Relaxed structures: Sc3Sb2

In Sc3Sb2, every Sc atom was replaced by Zr, Hf or Ta. Each began in the structure of Sc3Sb2, and the atoms and the lattice relaxed within its symmetry.

Sc3Sb2 (R-3m), relaxed in LDA (VASP):
{"group": "R-3m", "cell": {"a": 6.29, "c": 21.1}, "sites": [["Sb", "6c", 0, 0, 0.1157], ["Sb", "6c", 0, 0, 0.3326], ["Sc", "18h", 0.0001, 0.5, 0.1026]]}

Sc3Sb2 (R-3m), relaxed in OFR2 (VASP):
{"group": "R-3m", "cell": {"a": 6.417, "c": 21.262}, "sites": [["Sb", "6c", 0, 0, 0.1172], ["Sb", "6c", 0, 0, 0.3326], ["Sc", "18h", 0.0003, 0.5001, 0.1018]]}

Sc3Sb2 (R-3m), relaxed in r2SCAN+SOC (our DFT code):
{"group": "R-3m", "cell": {"a": 6.48, "c": 21.339}, "sites": [["Sb", "6c", 0, 0, 0.1179], ["Sb", "6c", 0, 0, 0.3325], ["Sc", "18h", 0.0002, 0.5001, 0.1015]]}

Zr3Sb2 (R-3m), relaxed in PBEsol (our DFT code):
{"group": "R-3m", "cell": {"a": 6.16, "c": 21.954}, "sites": [["Sb", "6c", 0, 0, 0.1091], ["Sb", "6c", 0, 0, 0.3332], ["Zr", "18h", 0.0042, 0.5021, 0.893]]}

Zr3Sb2 (R-3m), relaxed in LDA (VASP):
{"group": "R-3m", "cell": {"a": 6.111, "c": 21.841}, "sites": [["Sb", "6c", 0, 0, 0.108], ["Sb", "6c", 0, 0, 0.3332], ["Zr", "18h", 0.0046, 0.5023, 0.8927]]}

Zr3Sb2 (R-3m), relaxed in OFR2 (VASP):
{"group": "R-3m", "cell": {"a": 6.202, "c": 22.087}, "sites": [["Sb", "6c", 0, 0, 0.1123], ["Sb", "6c", 0, 0, 0.3331], ["Zr", "18h", 0.0032, 0.5016, 0.8942]]}

Zr3Sb2 (R-3m), relaxed in r2SCAN+SOC (our DFT code):
{"group": "R-3m", "cell": {"a": 6.268, "c": 22.196}, "sites": [["Sb", "6c", 0, 0, 0.1143], ["Sb", "6c", 0, 0, 0.3331], ["Zr", "18h", 0.0029, 0.5015, 0.8947]]}

Zr3Sb2 (R-3m), relaxed in HSE06 (our DFT code):
{"group": "R-3m", "cell": {"a": 6.244, "c": 22.083}, "sites": [["Sb", "6c", 0, 0, 0.1139], ["Sb", "6c", 0, 0, 0.333], ["Zr", "18h", 0.0037, 0.5018, 0.8947]]}

Hf3Sb2 (R-3m), relaxed in LDA (VASP):
{"group": "R-3m", "cell": {"a": 6.053, "c": 21.422}, "sites": [["Hf", "18h", 0.0027, 0.5013, 0.8909], ["Sb", "6c", 0, 0, 0.1044], ["Sb", "6c", 0, 0, 0.3329]]}

Hf3Sb2 (R-3m), relaxed in OFR2 (VASP):
{"group": "R-3m", "cell": {"a": 6.138, "c": 21.585}, "sites": [["Hf", "18h", 0.002, 0.501, 0.8922], ["Sb", "6c", 0, 0, 0.1084], ["Sb", "6c", 0, 0, 0.3329]]}

Hf3Sb2 (R-3m), relaxed in r2SCAN+SOC (our DFT code):
{"group": "R-3m", "cell": {"a": 6.196, "c": 21.694}, "sites": [["Hf", "18h", 0.0018, 0.5009, 0.8926], ["Sb", "6c", 0, 0, 0.1101], ["Sb", "6c", 0, 0, 0.3329]]}

Hf3Sb2 (R-3m), relaxed in HSE06 (our DFT code):
{"group": "R-3m", "cell": {"a": 6.215, "c": 21.656}, "sites": [["Hf", "18h", 0.0024, 0.5012, 0.8928], ["Sb", "6c", 0, 0, 0.1102], ["Sb", "6c", 0, 0, 0.3329]]}

Ta3Sb2 (R-3m), relaxed in LDA (VASP):
{"group": "R-3m", "cell": {"a": 5.767, "c": 21.292}, "sites": [["Sb", "6c", 0, 0, 0.11], ["Sb", "6c", 0, 0, 0.3327], ["Ta", "18h", 0.0076, 0.5038, 0.1089]]}

Ta3Sb2 (R-3m), relaxed in OFR2 (VASP):
{"group": "R-3m", "cell": {"a": 5.807, "c": 21.441}, "sites": [["Sb", "6c", 0, 0, 0.1102], ["Sb", "6c", 0, 0, 0.3327], ["Ta", "18h", 0.0078, 0.5039, 0.1088]]}

Ta3Sb2 (R-3m), relaxed in r2SCAN+SOC (our DFT code):
{"group": "R-3m", "cell": {"a": 5.832, "c": 21.525}, "sites": [["Sb", "6c", 0, 0, 0.1105], ["Sb", "6c", 0, 0, 0.3327], ["Ta", "18h", 0.0078, 0.5039, 0.1087]]}

Ta3Sb2 (R-3m), relaxed in HSE06 (our DFT code):
{"group": "R-3m", "cell": {"a": 5.81, "c": 21.569}, "sites": [["Sb", "6c", 0, 0, 0.1115], ["Sb", "6c", 0, 0, 0.3328], ["Ta", "18h", 0.0082, 0.5041, 0.1083]]}

Ta3Sb2 (R-3m), held on the lattice of Sc3Sb2, relaxed in r2SCAN (our DFT code):
{"group": "R-3m", "cell": {"a": 6.484, "c": 21.326}, "sites": [["Sb", "6c", 0, 0, 0.1202], ["Sb", "6c", 0, 0, 0.3263], ["Ta", "18h", 0.044, 0.522, 0.1084]]}

Ta3Sb2 (R-3m), held on the lattice of Sc3Sb2, relaxed in PBEsol (our DFT code):
{"group": "R-3m", "cell": {"a": 6.365, "c": 21.239}, "sites": [["Sb", "6c", 0, 0, 0.1184], ["Sb", "6c", 0, 0, 0.3271], ["Ta", "18h", 0.0356, 0.5178, 0.1088]]}

Ta3Sb2 (R-3m), held on the lattice of Sc3Sb2, relaxed in LDA (VASP):
{"group": "R-3m", "cell": {"a": 6.29, "c": 21.099}, "sites": [["Sb", "6c", 0, 0, 0.1179], ["Sb", "6c", 0, 0, 0.3274], ["Ta", "18h", 0.0336, 0.5168, 0.1087]]}

Ta3Sb2 (R-3m), held on the lattice of Sc3Sb2, relaxed in OFR2 (VASP):
{"group": "R-3m", "cell": {"a": 6.417, "c": 21.261}, "sites": [["Sb", "6c", 0, 0, 0.1199], ["Sb", "6c", 0, 0, 0.3262], ["Ta", "18h", 0.0413, 0.5206, 0.1085]]}

Ta3Sb2 (R-3m), held on the lattice of Sc3Sb2, relaxed in r2SCAN+SOC (our DFT code):
{"group": "R-3m", "cell": {"a": 6.481, "c": 21.339}, "sites": [["Sb", "6c", 0, 0, 0.1196], ["Sb", "6c", 0, 0, 0.3266], ["Ta", "18h", 0.0419, 0.521, 0.1087]]}

Ta3Sb2 (R-3m), held on the lattice of Sc3Sb2, relaxed in HSE06 (our DFT code):
{"group": "R-3m", "cell": {"a": 6.478, "c": 21.251}, "sites": [["Sb", "6c", 0, 0, 0.1204], ["Sb", "6c", 0, 0, 0.3266], ["Ta", "18h", 0.0444, 0.5222, 0.1081]]}
